Relaxed point defects in Lu4Al2O9 (P21/c)

Each is one defect in a periodic cell, named by the atoms that it adds and removes. Nearby atoms may have rearranged, and its site needn't be the most stable one. Unless it was free, the lattice is the bulk crystal's, which may come from another functional.

One O vacancy (Al16Lu32O71), loosely relaxed in r2SCAN:
119
Lattice="-3.771 0 -10.4971 7.1852 -10.2669 0.005 -7.1852 -10.2669 -0.005" pbc="T T T"
O -4.347 -13.017 -10.287
O -4.345 -2.739 -10.308
O -8.468 -13.016 -10.077
O -1.295 -13.011 -10.085
Lu -6.428 -11.591 -9.889
Lu 0.745 -11.603 -9.895
Lu -2.885 -1.252 -9.658
Lu -2.902 -11.508 -9.637
O -4.702 -10.189 -9.36
O 2.493 -10.19 -9.374
O -1.006 -10.351 -9.334
O -8.188 -10.34 -9.345
O -8.249 -7.578 -9.266
Al -6.637 -6.882 -9.333
Al 0.591 -6.896 -9.296
Al -2.682 -17.193 -9.154
O -1.02 -7.591 -9.244
Al -2.636 -6.919 -9.154
O -6.5 -15.466 -8.933
O -2.765 -15.494 -8.876
O -6.51 -5.198 -8.928
O -2.747 -5.216 -8.922
Lu -4.587 -4.106 -8.452
Lu -4.604 -14.375 -8.428
Lu -1.065 -14.204 -8.233
Lu -1.052 -3.964 -8.225
O -6.205 -12.873 -8.086
O 0.979 -12.881 -8.088
O -6.086 -7.728 -7.908
O -3.161 -2.593 -7.85
O -3.162 -12.868 -7.833
O 1.147 -7.705 -7.829
O -3.038 -7.745 -7.66
O -3.066 -18.016 -7.639
Lu -8.163 -9.09 -7.516
Lu -0.996 -9.103 -7.506
Lu 2.553 -9.297 -7.373
Lu -4.647 -9.233 -7.304
O -6.479 -10.344 -6.808
O -2.744 -10.338 -6.828
O 0.718 -10.35 -6.835
O 4.459 -10.343 -6.839
Al 0.608 -12.051 -6.586
Al -6.578 -12.049 -6.582
O -1.011 -12.692 -6.468
O -1.008 -2.446 -6.465
O -1.002 -15.434 -6.408
Al -2.626 -12.02 -6.404
O -1.027 -5.215 -6.394
O -4.537 -5.046 -6.384
Al -2.618 -1.758 -6.417
O -4.557 -15.355 -6.35
Lu -6.325 -6.368 -6.109
Lu 0.829 -6.393 -6.017
Lu -2.736 -16.646 -5.906
Lu -2.809 -6.462 -5.857
O -0.769 -18.118 -5.678
O -0.804 -7.874 -5.675
O -4.886 -7.867 -5.453
O -6.038 -12.668 -5.053
O 1.134 -12.666 -5.049
O -2.992 -12.666 -4.822
O -2.999 -2.39 -4.834
Lu -0.926 -14.053 -4.622
Lu -0.95 -3.806 -4.632
Lu -4.598 -14.169 -4.36
Lu 2.586 -14.162 -4.38
O -2.859 -18.084 -4.175
Al -1.236 -18.776 -4.123
O 0.788 -15.486 -4.117
O -2.677 -15.319 -4.096
Al -1.13 -8.515 -4.078
O 0.764 -5.191 -4.089
O -2.708 -5.062 -4.091
Al 2.639 -8.409 -4.026
O -2.751 -7.826 -4.02
Al -4.363 -8.493 -3.92
O -8.241 -10.182 -3.68
O -4.47 -10.196 -3.697
O -1.034 -10.201 -3.672
O 2.707 -10.14 -3.652
Lu -6.312 -11.291 -3.212
Lu 0.888 -11.271 -3.195
Lu -2.778 -11.445 -2.98
Lu 4.375 -11.421 -2.987
O -0.72 -12.785 -2.824
O -0.73 -2.518 -2.841
O -0.709 -17.92 -2.683
O -4.871 -12.784 -2.588
O 2.316 -12.792 -2.597
O -0.625 -7.672 -2.631
O -4.769 -7.674 -2.421
O 2.492 -7.647 -2.383
Lu -2.712 -16.611 -2.293
Lu -2.693 -6.317 -2.267
Lu 0.805 -16.444 -2.074
Lu 0.842 -6.178 -2.055
O -1.006 -15.329 -1.569
O 2.717 -15.333 -1.6
O -1 -5.061 -1.566
O 2.741 -5.045 -1.624
Al -1.105 -13.628 -1.331
Al -1.108 -3.356 -1.346
Al 2.847 -13.652 -1.173
Al -4.326 -13.643 -1.169
O -2.716 -12.955 -1.22
O 4.46 -12.968 -1.223
O -2.763 -10.193 -1.157
O 0.923 -10.351 -1.122
O -6.258 -10.347 -1.145
O 4.43 -10.205 -1.144
Lu -0.879 -19.296 -0.888
Lu -0.87 -9.026 -0.842
Lu -4.525 -8.945 -0.614
Lu 2.67 -8.946 -0.62
O -2.496 -7.53 -0.416
O 4.725 -7.529 -0.39
O 0.569 -17.8 -0.202
O 0.6 -7.539 -0.189

One interstitial H atom (Al16HLu32O72, charge +1), loosely relaxed in r2SCAN:
121
Lattice="-3.771 0 -10.4971 7.1852 -10.2669 0.005 -7.1852 -10.2669 -0.005" pbc="T T T"
O -4.335 -13.012 -10.28
O -4.346 -2.744 -10.311
O -8.472 -13.025 -10.093
O -1.28 -12.995 -10.08
Lu -6.425 -11.577 -9.888
Lu 0.754 -11.609 -9.914
Lu -2.876 -1.254 -9.701
Lu -2.896 -11.498 -9.621
O -4.699 -10.184 -9.359
O 2.501 -10.2 -9.407
O -8.193 -10.339 -9.348
O -0.985 -10.346 -9.317
O -8.243 -7.571 -9.266
O -1.034 -7.572 -9.256
Al -6.634 -6.863 -9.338
Al 0.585 -6.904 -9.312
Al -2.676 -17.184 -9.162
Al -2.649 -6.901 -9.159
O -6.5 -5.174 -8.934
O -2.758 -5.199 -8.932
O -6.498 -15.515 -8.771
O -2.743 -15.49 -8.839
Lu -4.581 -14.356 -8.436
Lu -4.585 -4.083 -8.446
Lu -1.043 -14.173 -8.232
Lu -1.084 -3.927 -8.224
O -6.213 -12.874 -8.093
O 1.004 -12.828 -8.071
O 1.131 -7.758 -7.884
O -6.074 -7.711 -7.916
O -3.137 -2.567 -7.861
O -3.161 -12.857 -7.822
O -3.022 -7.737 -7.657
O -3.073 -18.004 -7.643
Lu -8.152 -9.091 -7.522
Lu -1.005 -9.086 -7.516
Lu 2.582 -9.304 -7.442
Lu -4.649 -9.229 -7.305
O -6.476 -10.343 -6.803
O -2.743 -10.325 -6.829
O 4.467 -10.319 -6.805
O 0.74 -10.294 -6.745
Al -6.57 -12.051 -6.582
Al 0.616 -12.009 -6.563
O -1.002 -12.657 -6.476
O -4.524 -15.359 -6.353
O -0.968 -15.401 -6.415
Al -2.623 -12.004 -6.395
O -1.081 -5.194 -6.406
O -4.527 -5.034 -6.386
O -1.002 -2.441 -6.45
Al -2.608 -1.741 -6.412
Lu 0.788 -6.268 -6.203
Lu -6.313 -6.352 -6.116
Lu -2.68 -16.592 -5.962
Lu -2.838 -6.444 -5.857
O -0.752 -18.098 -5.694
O -0.724 -7.894 -5.657
H 1.064 -8.665 -5.482
O -4.873 -7.849 -5.462
O 1.902 -8.143 -5.324
O -6.025 -12.686 -5.06
O 1.118 -12.662 -5.03
O -2.976 -12.671 -4.818
O -2.996 -2.387 -4.834
Lu -0.909 -14.027 -4.63
Lu -0.951 -3.818 -4.625
Lu -4.582 -14.179 -4.355
Lu 2.587 -14.152 -4.388
O -2.866 -18.085 -4.254
O 0.785 -5.236 -4.152
Al -1.224 -18.762 -4.147
O 0.797 -15.479 -4.111
O -2.654 -15.329 -4.117
Al -1.154 -8.519 -4.073
O -2.717 -5.056 -4.08
O -2.751 -7.813 -4.026
Al 2.803 -8.551 -3.854
Al -4.363 -8.489 -3.929
O -8.242 -10.159 -3.661
O -4.456 -10.193 -3.724
O -1.02 -10.208 -3.682
O 2.724 -10.236 -3.619
Lu -6.296 -11.279 -3.234
Lu 0.879 -11.312 -3.144
Lu 4.414 -11.473 -2.967
Lu -2.778 -11.443 -2.98
O -0.723 -12.794 -2.81
O -0.724 -2.512 -2.843
O -0.743 -17.888 -2.701
O -4.863 -12.772 -2.598
O 2.308 -12.839 -2.582
O -0.593 -7.691 -2.646
O -4.781 -7.678 -2.432
O 2.495 -7.662 -2.39
Lu -2.684 -16.579 -2.299
Lu -2.7 -6.312 -2.264
Lu 0.809 -16.436 -2.077
Lu 0.834 -6.174 -2.071
O 2.744 -5.039 -1.662
O -0.986 -5.062 -1.602
O 2.724 -15.366 -1.542
O -1.01 -15.332 -1.531
Al -1.104 -13.628 -1.316
Al -1.096 -3.364 -1.349
Al 2.852 -13.677 -1.154
Al -4.324 -13.639 -1.185
O -2.713 -12.954 -1.211
O 4.467 -12.992 -1.226
O -6.251 -10.338 -1.167
O -2.761 -10.186 -1.162
O 4.421 -10.201 -1.154
O 0.931 -10.346 -1.103
Lu -0.879 -19.296 -0.921
Lu -0.87 -9.019 -0.838
Lu -4.52 -8.937 -0.616
Lu 2.67 -8.946 -0.58
O -2.491 -7.519 -0.419
O 4.713 -7.518 -0.41
O 0.562 -17.799 -0.205
O 0.601 -7.525 -0.199

One interstitial H atom (Al32HLu64O144, charge -1), relaxed in r2SCAN:
241
Lattice="3.4142 -10.2669 -10.4921 -3.4142 -10.2669 10.4921 -10.9561 0 -10.5022" pbc="T T T"
Lu -8.399 -9.221 -17.813
O -6.51 -10.331 -17.324
Al -6.388 -12.012 -16.909
O -8.661 -7.866 -15.949
O -6.77 -12.66 -15.328
Lu -8.372 -14.164 -14.888
Al -4.918 -8.514 -14.58
O -6.532 -7.833 -14.506
Al -8.145 -8.493 -14.412
O -8.249 -10.195 -14.178
O -4.804 -10.197 -14.152
O -1.057 -10.188 -14.185
Lu -2.887 -11.302 -13.699
Lu -6.552 -11.454 -13.477
O -4.505 -12.797 -13.346
O -8.635 -12.805 -13.089
O -4.379 -7.677 -13.147
O -8.529 -7.669 -12.91
Lu -6.472 -6.323 -12.756
Lu -10.122 -16.437 -12.556
Lu -10.133 -6.173 -12.555
O -8.209 -15.334 -12.095
O -8.225 -5.081 -12.057
Al -4.87 -13.633 -11.847
Al -8.1 -13.654 -11.659
O -6.485 -12.974 -11.713
O -6.54 -10.206 -11.658
O 0.661 -10.194 -11.656
Al -8.103 -3.393 -11.657
O -2.834 -10.359 -11.632
O -10.039 -10.35 -11.631
Lu -4.638 -9.045 -11.361
Lu -8.3 -8.959 -11.114
Lu -1.108 -8.953 -11.105
O -6.251 -7.542 -10.919
O -10.341 -17.804 -10.695
O -10.39 -7.533 -10.703
O -3.193 -7.543 -10.695
O -4.325 -13.027 -10.317
O -8.484 -13.006 -10.083
O -1.256 -12.986 -10.079
O -8.474 -2.739 -10.08
Lu -6.425 -11.604 -9.88
Lu 0.768 -11.587 -9.892
Lu -10.095 -11.504 -9.641
Lu -2.896 -11.528 -9.626
Lu -10.07 -1.227 -9.649
O -4.697 -10.194 -9.375
O 2.497 -10.176 -9.362
O -8.15 -17.793 -9.305
Al -6.423 -17.143 -9.311
O -8.194 -10.345 -9.346
O -0.994 -10.339 -9.338
O -8.239 -7.579 -9.288
O -1.041 -7.575 -9.28
Al -6.628 -6.89 -9.343
Al -9.771 -17.16 -9.177
H -4.641 -16.722 -9.248
Al -9.852 -6.911 -9.174
Al -2.657 -6.917 -9.167
O -2.625 -15.438 -8.957
O -9.969 -15.463 -8.948
O -9.948 -5.207 -8.946
O -6.51 -5.207 -8.92
O -2.765 -5.214 -8.934
O -6.624 -15.484 -8.741
Lu -4.58 -14.492 -8.503
Lu -4.596 -4.105 -8.446
Lu -8.289 -14.211 -8.213
Lu -1.045 -14.207 -8.223
Lu -8.261 -3.952 -8.232
O -6.184 -12.893 -8.105
O 1.009 -12.848 -8.077
O -6.211 -2.614 -8.086
O -3.169 -12.9 -7.85
O -6.083 -7.734 -7.917
O 1.111 -7.716 -7.905
O -10.329 -2.593 -7.852
O -6.178 -18.09 -7.831
O -10.377 -12.84 -7.836
O -10.184 -17.997 -7.68
O -10.235 -7.737 -7.675
O -3.03 -7.747 -7.665
Lu -8.135 -19.316 -7.53
Lu -8.177 -9.093 -7.529
Lu -0.981 -9.092 -7.519
Lu -11.857 -9.227 -7.318
Lu -4.647 -9.243 -7.318
O -2.739 -10.353 -6.861
O -6.477 -10.353 -6.835
O -9.932 -10.319 -6.832
O 0.724 -10.326 -6.805
Al -6.569 -12.062 -6.61
Al 0.613 -12.029 -6.576
Al -6.583 -1.794 -6.578
O -8.199 -12.686 -6.477
O -1.003 -12.684 -6.464
O -8.197 -2.452 -6.464
O -1.044 -15.457 -6.388
O -8.293 -15.449 -6.375
O -11.738 -15.314 -6.388
O -4.532 -15.331 -6.392
Al -9.812 -12.003 -6.412
Al -2.632 -12.039 -6.431
O -8.243 -5.214 -6.419
O -1.053 -5.206 -6.414
O -4.543 -5.054 -6.382
O -11.728 -5.046 -6.388
Lu -6.375 -16.615 -6.159
Lu -6.346 -6.377 -6.121
Lu 0.838 -6.37 -6.112
Lu -10.007 -16.731 -5.851
Lu -2.812 -16.723 -5.863
Lu -10.007 -6.46 -5.876
Lu -2.813 -6.458 -5.871
O -7.98 -18.116 -5.659
O -7.954 -7.883 -5.687
O -0.757 -7.879 -5.672
O -12.088 -7.867 -5.463
O -4.898 -7.877 -5.465
O -4.92 -18.11 -5.435
O -6.055 -12.674 -5.065
O 1.137 -12.662 -5.043
O -6.05 -2.424 -5.049
O -10.182 -12.664 -4.836
O -2.995 -12.667 -4.839
O -2.996 -2.405 -4.824
Lu -8.145 -14.074 -4.64
Lu -0.95 -14.072 -4.639
Lu -8.136 -3.823 -4.647
Lu -0.945 -3.817 -4.641
Lu -11.791 -14.163 -4.404
Lu -4.606 -14.171 -4.416
Lu -4.599 -3.911 -4.373
O -6.413 -15.477 -4.123
O 0.785 -15.482 -4.112
O -9.911 -15.331 -4.074
O -2.709 -15.327 -4.081
Al -8.334 -8.53 -4.11
Al -1.141 -8.525 -4.094
O -9.943 -7.839 -4.054
O -2.749 -7.839 -4.058
O -6.405 -5.229 -4.137
O 0.78 -5.223 -4.115
O -9.897 -5.069 -4.107
O -2.7 -5.075 -4.101
O -2.755 -18.098 -4.029
Al -4.375 -18.748 -3.918
Al -11.557 -8.499 -3.933
Al -4.361 -8.504 -3.936
O -11.656 -10.205 -3.713
O -8.218 -10.211 -3.682
O -4.472 -10.208 -3.718
O -1.03 -10.209 -3.682
Lu -6.3 -11.316 -3.209
Lu 0.877 -11.302 -3.188
Lu -9.968 -11.459 -2.984
Lu -2.784 -11.457 -2.985
Lu -2.772 -1.18 -2.986
O -7.918 -12.798 -2.834
O -0.732 -12.795 -2.83
O -0.723 -2.534 -2.842
O -0.606 -17.943 -2.653
O -7.791 -7.679 -2.689
O -0.621 -7.681 -2.654
O -12.056 -12.821 -2.599
O -4.865 -12.824 -2.607
O -4.867 -2.531 -2.593
O -4.741 -17.932 -2.407
O -11.93 -7.667 -2.435
O -4.721 -7.661 -2.446
Lu -2.693 -16.586 -2.266
Lu -9.876 -6.332 -2.284
Lu -2.698 -6.329 -2.283
Lu -6.356 -16.436 -2.066
Lu -6.347 -6.19 -2.074
O -8.187 -15.334 -1.557
O -4.444 -15.345 -1.565
O -0.998 -15.33 -1.558
O -8.182 -5.07 -1.583
O -4.438 -5.054 -1.63
O -1.005 -5.064 -1.565
Al -8.291 -13.629 -1.334
Al -1.11 -13.627 -1.331
Al -1.1 -3.36 -1.339
Al -4.334 -13.657 -1.168
O -9.907 -12.975 -1.223
O -2.724 -12.966 -1.219
O -9.945 -10.217 -1.17
O -2.768 -10.199 -1.172
Al -4.323 -3.38 -1.167
O -2.711 -2.694 -1.233
O -13.433 -10.351 -1.143
O -6.259 -10.384 -1.148
Lu -0.85 -19.292 -0.852
Lu -8.048 -9.042 -0.891
Lu -0.892 -9.03 -0.851
Lu -11.668 -8.902 -0.596
Lu -4.56 -8.903 -0.593
O -9.669 -7.561 -0.463
O -2.465 -17.793 -0.419
O -2.52 -7.526 -0.411
O -6.509 -7.61 -0.298
O -7.763 -13.004 0.198
O -0.58 -13 0.198
O -0.566 -2.732 0.191
O -4.712 -13.005 0.411
Lu -9.844 -11.588 0.604
Lu -2.679 -11.577 0.601
Lu -6.317 -11.498 0.854
O -8.115 -10.176 1.126
O -0.939 -10.18 1.127
Al -2.848 -17.145 1.156
O -11.594 -10.329 1.152
O -4.429 -10.327 1.154
O -4.546 -7.538 1.238
Al -2.93 -6.871 1.166
Al -6.265 -6.886 1.306
O -2.744 -15.461 1.573
O -2.719 -5.194 1.584
Lu -0.836 -14.363 2.055
Lu -0.818 -4.095 2.053
Lu -4.488 -14.21 2.26
O -2.455 -12.866 2.403
O -2.351 -7.727 2.582
O -6.573 -12.868 2.652
O -6.456 -7.757 2.862
Lu -4.437 -9.048 2.964
Lu -8.072 -9.241 3.222
O -9.895 -10.361 3.714
O -6.154 -10.344 3.674
O -2.723 -10.333 3.679
Al -2.821 -12.035 3.908
O -4.429 -12.713 4.031
Al -6.039 -12.025 4.086
Lu -2.581 -6.366 4.382
O -4.178 -7.867 4.832
O -2.282 -12.665 5.438
Al -4.558 -8.518 6.406
O -4.438 -10.203 6.822
Lu -2.528 -11.301 7.307

One interstitial F atom (Al16FLu32O72, charge -1), loosely relaxed in r2SCAN:
121
Lattice="-3.771 0 -10.4971 7.1852 -10.2669 0.005 -7.1852 -10.2669 -0.005" pbc="T T T"
O -4.36 -2.739 -10.283
O -4.486 -12.895 -10.186
O -8.445 -13.001 -10.078
O -1.253 -12.961 -10.02
Lu -6.411 -11.625 -9.891
Lu 0.729 -11.622 -9.881
Lu -2.904 -11.491 -9.594
Lu -2.899 -1.239 -9.639
O -8.203 -10.327 -9.32
O -1.006 -10.316 -9.312
O 2.495 -10.182 -9.35
O -4.691 -10.145 -9.334
O -8.237 -7.554 -9.273
O -1.051 -7.56 -9.258
Al -6.623 -6.87 -9.323
Al 0.563 -6.88 -9.329
Al -2.668 -17.166 -9.14
Al -2.664 -6.902 -9.148
O -6.507 -15.467 -8.899
O -2.765 -15.46 -8.91
O -6.51 -5.184 -8.916
O -2.766 -5.201 -8.905
Lu -4.606 -14.35 -8.416
Lu -4.598 -4.098 -8.41
Lu -1.07 -14.199 -8.201
Lu -1.069 -3.932 -8.211
O -6.225 -12.872 -8.039
O 0.989 -12.865 -8.046
O -6.087 -7.706 -7.886
O 1.102 -7.731 -7.898
O -3.15 -12.861 -7.805
O -3.15 -2.586 -7.832
O -3.035 -18.005 -7.645
O -3.038 -7.738 -7.649
Lu -8.177 -9.077 -7.508
Lu -0.98 -9.078 -7.501
Lu -4.656 -9.219 -7.278
Lu 2.539 -9.241 -7.298
O -6.486 -10.325 -6.781
O -2.736 -10.328 -6.822
O 0.711 -10.338 -6.766
O 4.446 -10.328 -6.791
Al -6.595 -12.026 -6.552
Al 0.616 -12.047 -6.54
O -1.055 -15.464 -6.388
O -4.554 -15.306 -6.369
O -1.006 -12.693 -6.43
Al -2.615 -12.005 -6.381
O -1.044 -5.195 -6.409
O -1.018 -2.425 -6.444
Al -2.631 -1.748 -6.388
O -4.544 -5.054 -6.349
Lu -6.35 -6.358 -6.071
Lu 0.84 -6.361 -6.107
Lu -2.805 -6.448 -5.853
Lu -2.813 -16.723 -5.84
O -0.777 -18.131 -5.652
O -0.77 -7.861 -5.657
O -4.921 -7.871 -5.419
O 2.296 -7.846 -5.443
O -6.065 -12.659 -5.022
O 1.148 -12.702 -5.023
O -3.009 -12.655 -4.811
O -2.987 -2.417 -4.816
Lu -0.95 -14.08 -4.603
Lu -0.946 -3.801 -4.625
Lu -4.605 -14.16 -4.377
Lu 2.615 -14.196 -4.286
Al -1.129 -18.77 -4.058
O 0.762 -15.476 -4.084
O -2.734 -15.336 -4.094
Al -1.153 -8.531 -4.086
O 0.783 -5.22 -4.112
O -2.65 -5.088 -4.118
O -2.752 -18.105 -4.021
O -2.764 -7.845 -4.03
Al -4.389 -8.483 -3.879
Al 2.817 -8.491 -3.915
O -1.039 -10.218 -3.699
O 2.711 -10.189 -3.714
O -8.196 -10.181 -3.623
O -4.48 -10.189 -3.644
Lu -6.305 -11.303 -3.161
Lu 0.887 -11.293 -3.2
Lu -2.764 -11.473 -2.948
Lu 4.379 -11.474 -2.945
O -0.735 -12.776 -2.83
O -0.757 -2.529 -2.805
O -0.597 -7.704 -2.651
O -0.588 -17.905 -2.641
O -4.86 -12.817 -2.571
O 2.424 -12.693 -2.629
O 2.417 -7.686 -2.406
O -4.763 -7.643 -2.381
Lu -2.733 -16.596 -2.265
Lu -2.658 -6.331 -2.282
Lu 0.825 -6.17 -2.051
Lu 0.81 -16.326 -1.98
O 2.892 -15.299 -1.793
O -0.987 -5.068 -1.552
O 2.717 -5.08 -1.556
O -1.176 -15.364 -1.545
Al -0.975 -13.649 -1.285
Al -1.157 -3.371 -1.308
F 0.877 -14.123 -1.168
Al -4.28 -13.665 -1.156
Al 2.713 -13.652 -1.165
O -2.669 -12.988 -1.231
O 4.412 -12.996 -1.169
O 0.923 -10.361 -1.109
O -6.252 -10.347 -1.112
O -2.757 -10.196 -1.139
O 4.415 -10.206 -1.137
Lu -0.87 -19.289 -0.869
Lu -0.868 -9.03 -0.828
Lu -4.519 -8.939 -0.599
Lu 2.668 -8.947 -0.589
O 4.678 -7.557 -0.407
O -2.474 -7.526 -0.403
O 0.549 -17.775 -0.169
O 0.576 -7.522 -0.184

One interstitial F atom (Al16FLu32O72, charge +1), loosely relaxed in r2SCAN:
121
Lattice="-3.771 0 -10.4971 7.1852 -10.2669 0.005 -7.1852 -10.2669 -0.005" pbc="T T T"
O -3.335 -18.449 -10.38
O -4.271 -13.148 -10.294
O -4.411 -2.726 -10.284
O -8.507 -13.042 -10.068
O -1.286 -13.081 -10.046
Lu 0.614 -11.749 -9.886
Lu -6.46 -11.588 -9.852
Lu -2.932 -11.556 -9.636
Lu -2.872 -1.321 -9.636
O -4.713 -10.242 -9.359
O -8.303 -7.554 -9.352
Al 0.624 -6.949 -9.366
O -8.212 -10.368 -9.332
O -1.053 -10.404 -9.307
F 2.389 -10.325 -9.283
Al -6.671 -6.915 -9.34
O -1.011 -7.614 -9.227
Al -2.637 -6.949 -9.156
Al -2.713 -17.203 -9.016
O -6.502 -15.51 -8.979
O -2.765 -5.241 -8.976
O -6.524 -5.258 -8.829
O -2.734 -15.572 -8.422
Lu -4.606 -14.406 -8.407
Lu -4.597 -4.151 -8.449
Lu -1.064 -4.028 -8.233
Lu -1.06 -14.224 -8.125
O -6.209 -12.918 -8.085
O 0.959 -12.915 -8.045
O -6.157 -7.807 -7.925
O 1.213 -7.731 -7.917
O -3.181 -2.64 -7.85
O -3.178 -12.86 -7.814
O -3.067 -7.767 -7.667
O -2.995 -18.109 -7.539
Lu -8.186 -9.109 -7.507
Lu -1.035 -9.138 -7.495
Lu -4.672 -9.27 -7.296
Lu 2.518 -9.221 -7.094
O -6.498 -10.393 -6.804
O 0.683 -10.365 -6.83
O 4.424 -10.394 -6.839
O -2.766 -10.341 -6.771
Al -6.594 -12.096 -6.579
Al 0.585 -12.06 -6.554
O -1.022 -2.494 -6.487
O -1.032 -12.709 -6.402
Al -2.651 -12.03 -6.368
O -1.078 -5.241 -6.407
O -4.522 -5.069 -6.395
Al -2.628 -1.803 -6.427
O -0.974 -15.443 -6.306
O -4.634 -15.321 -6.325
Lu -6.324 -6.384 -6.16
Lu 0.791 -6.401 -6.085
Lu -2.797 -16.573 -5.963
Lu -2.833 -6.51 -5.831
O -0.691 -18.183 -5.668
O -0.851 -7.892 -5.668
O 2.108 -7.969 -5.366
O -4.874 -7.876 -5.45
O -6.099 -12.703 -5.026
O 1.15 -12.65 -5.029
O -3.047 -12.675 -4.795
O -2.985 -2.416 -4.833
Lu -0.968 -3.847 -4.637
Lu -0.955 -14.088 -4.549
Lu 2.592 -14.171 -4.432
Lu -4.641 -14.195 -4.341
O 0.819 -15.475 -4.152
Al -1.179 -18.755 -4.115
O -2.79 -18.072 -4.137
O -2.745 -15.333 -4.121
Al -1.173 -8.528 -4.067
O 0.737 -5.254 -4.091
O -2.722 -5.088 -4.071
Al -4.41 -8.501 -3.889
Al 2.813 -8.507 -3.883
O -2.79 -7.846 -3.948
O -1.047 -10.207 -3.662
O 2.739 -10.216 -3.666
O -4.515 -10.202 -3.649
O -8.267 -10.116 -3.446
Lu -6.318 -11.346 -3.194
Lu 0.872 -11.292 -3.188
Lu -2.794 -11.451 -2.972
Lu 4.345 -11.542 -2.955
O -0.758 -12.73 -2.81
O -0.771 -2.547 -2.831
O -0.663 -17.89 -2.672
O -4.879 -12.806 -2.56
O 2.293 -12.845 -2.582
O -0.605 -7.697 -2.64
O -4.863 -7.711 -2.377
O 2.465 -7.688 -2.381
Lu -2.715 -16.595 -2.304
Lu 0.815 -16.371 -2.172
Lu -2.687 -6.326 -2.238
Lu 0.83 -6.2 -2.037
O -1.042 -15.267 -1.788
O 2.714 -15.394 -1.552
O 2.738 -5.068 -1.617
O -0.992 -5.091 -1.519
Al -1.12 -13.616 -1.341
Al -1.118 -3.386 -1.325
Lu -1.001 -19.451 -1.176
Al -4.325 -13.669 -1.152
Al 2.81 -13.716 -1.158
O 4.427 -13.065 -1.217
O -2.724 -12.957 -1.163
O -6.33 -10.459 -1.102
O 0.912 -10.392 -1.12
O 4.353 -10.334 -1.096
O -2.778 -10.221 -1.138
Lu -0.878 -9.061 -0.852
Lu -4.541 -9.014 -0.615
Lu 2.635 -8.975 -0.57
O 4.676 -7.641 -0.47
O -2.484 -7.556 -0.412
O 0.623 -7.604 -0.188
O 0.158 -16.961 -0.039

One interstitial F atom (Al16FLu32O72, charge +3), loosely relaxed in r2SCAN:
121
Lattice="-3.771 0 -10.4971 7.1852 -10.2669 0.005 -7.1852 -10.2669 -0.005" pbc="T T T"
O -4.256 -13.064 -10.308
O -4.381 -2.748 -10.273
O -8.517 -13.03 -10.041
O -1.322 -13.043 -10.037
Lu 0.744 -11.613 -9.865
Lu -6.446 -11.527 -9.786
Lu -2.876 -11.465 -9.817
Lu -2.919 -1.258 -9.607
O -4.645 -10.16 -9.399
O 2.464 -10.201 -9.354
O -8.224 -10.351 -9.347
O -1.045 -10.361 -9.32
O -8.224 -7.606 -9.285
O -1.08 -7.625 -9.287
Al -6.609 -6.931 -9.326
Al 0.524 -6.95 -9.343
Al -2.653 -17.221 -9.164
Al -2.682 -6.933 -9.176
O -6.599 -15.518 -9.031
O -2.778 -15.509 -8.979
O -2.781 -5.227 -8.953
O -6.497 -5.25 -8.889
Lu -4.72 -14.504 -8.743
Lu -4.599 -4.122 -8.428
Lu -1.038 -14.305 -8.233
Lu -1.108 -3.975 -8.208
O -6.231 -13.011 -8.116
O 0.956 -12.922 -8.076
O -6.095 -7.783 -7.886
O 1.072 -7.74 -7.884
O -3.134 -2.64 -7.817
O -3.032 -18.035 -7.66
O -3.62 -12.135 -7.679
O -3.064 -7.744 -7.674
Lu -8.154 -9.131 -7.526
Lu -0.977 -9.09 -7.51
O -3.404 -13.519 -7.305
Lu -4.625 -9.254 -7.282
Lu 2.542 -9.258 -7.295
O -6.447 -10.445 -6.947
O 0.707 -10.363 -6.817
O 4.453 -10.365 -6.842
F -4.589 -15.568 -6.57
O -1.108 -12.653 -6.569
Al -6.517 -12.141 -6.6
Al 0.552 -12.064 -6.604
O -2.655 -10.121 -6.457
O -1.05 -15.504 -6.408
O -1.066 -5.25 -6.4
O -4.555 -5.079 -6.366
O -0.978 -2.469 -6.418
Al -2.596 -1.772 -6.394
Al -2.606 -11.835 -6.2
Lu -6.347 -6.394 -6.105
Lu 0.761 -6.468 -6.04
Lu -2.842 -6.481 -5.861
Lu -2.727 -16.852 -5.828
O -0.795 -18.168 -5.66
O -0.774 -7.916 -5.65
O -4.925 -7.91 -5.443
O 2.309 -7.883 -5.441
O 1.032 -12.719 -5.061
O -5.965 -12.693 -5.039
O -3.018 -2.415 -4.823
Lu -0.974 -14.08 -4.67
O -2.947 -12.651 -4.697
Lu -0.969 -3.848 -4.619
Lu 2.555 -14.179 -4.38
O -2.745 -15.373 -4.159
Lu -4.587 -14.141 -4.156
O 0.819 -5.222 -4.153
Al -1.137 -18.824 -4.066
O 0.752 -15.501 -4.109
Al -1.188 -8.551 -4.079
O -2.733 -5.072 -4.093
O -2.75 -18.148 -4.007
O -2.773 -7.82 -4.019
Al -4.377 -8.498 -3.904
Al 2.807 -8.513 -3.899
O -8.219 -10.234 -3.656
O 2.695 -10.216 -3.674
O -4.472 -10.196 -3.624
O -1.053 -10.208 -3.584
Lu -6.319 -11.3 -3.185
Lu 0.864 -11.327 -3.234
Lu 4.386 -11.474 -2.97
Lu -2.779 -11.433 -2.879
O -0.753 -12.818 -2.834
O -0.721 -2.553 -2.828
O -0.594 -7.671 -2.688
O -0.619 -17.954 -2.645
O 2.283 -12.823 -2.577
O -4.831 -12.733 -2.519
O -4.764 -7.665 -2.407
O 2.447 -7.656 -2.406
Lu -2.697 -16.609 -2.287
Lu -2.722 -6.313 -2.265
Lu 0.82 -6.178 -2.056
Lu 0.811 -16.443 -2.045
O 2.74 -4.981 -1.764
O 2.721 -15.349 -1.577
O -1.008 -5.066 -1.593
O -1.039 -15.348 -1.501
Al -1.107 -13.634 -1.34
Al -1.123 -3.366 -1.321
O 4.441 -12.98 -1.203
O 0.934 -10.344 -1.172
Al 2.83 -13.671 -1.144
Al -4.313 -13.635 -1.107
O -2.698 -12.943 -1.107
O -6.281 -10.373 -1.124
O -2.773 -10.182 -1.097
O 4.407 -10.23 -1.141
Lu -0.89 -19.328 -0.859
Lu -0.877 -9.007 -0.901
Lu -4.572 -8.955 -0.62
Lu 2.684 -8.945 -0.626
O 4.675 -7.57 -0.434
O -2.459 -7.524 -0.429
O 0.571 -17.843 -0.195
O 0.574 -7.524 -0.232
